Relaxed crystal structures

Ti2CN (P4/nmm), relaxed in r2SCAN:
{"group": "P4/nmm", "origin": 2, "cell": {"a": 3.023, "c": 17.131}, "sites": [["Ti", "2c", 0.25, 0.25, 0.0634], ["C", "2c", 0.25, 0.25, 0.1865], ["Ti", "2c", 0.25, 0.25, 0.3117], ["C", "2c", 0.25, 0.25, 0.4364], ["Ti", "2c", 0.25, 0.25, 0.5631], ["N", "2c", 0.25, 0.25, 0.6883], ["Ti", "2c", 0.25, 0.25, 0.8129], ["N", "2c", 0.25, 0.25, 0.9384]]}

Ti2CO (P4/nmm), relaxed in r2SCAN:
{"group": "P4/nmm", "origin": 2, "cell": {"a": 3.036, "c": 8.691}, "sites": [["Ti", "2c", 0.25, 0.25, 0.1446], ["Ti", "2c", 0.25, 0.25, 0.6149], ["C", "2c", 0.25, 0.25, 0.3725], ["O", "2c", 0.25, 0.25, 0.8835]]}

Ti2CN (Pmma), relaxed in r2SCAN:
{"group": "Pmma", "cell": {"a": 4.274, "b": 4.275, "c": 17.142}, "sites": [["N", "2e", 0.25, 0, 0.061], ["Ti", "2e", 0.25, 0, 0.1875], ["C", "2e", 0.25, 0, 0.3132], ["Ti", "2e", 0.25, 0, 0.4354], ["N", "2e", 0.25, 0, 0.5626], ["Ti", "2e", 0.25, 0, 0.6893], ["C", "2e", 0.25, 0, 0.8134], ["Ti", "2e", 0.25, 0, 0.9354], ["Ti", "2f", 0.25, 0.5, 0.0641], ["C", "2f", 0.25, 0.5, 0.1859], ["Ti", "2f", 0.25, 0.5, 0.3119], ["C", "2f", 0.25, 0.5, 0.4382], ["Ti", "2f", 0.25, 0.5, 0.5621], ["N", "2f", 0.25, 0.5, 0.6874], ["Ti", "2f", 0.25, 0.5, 0.8123], ["N", "2f", 0.25, 0.5, 0.9384]]}
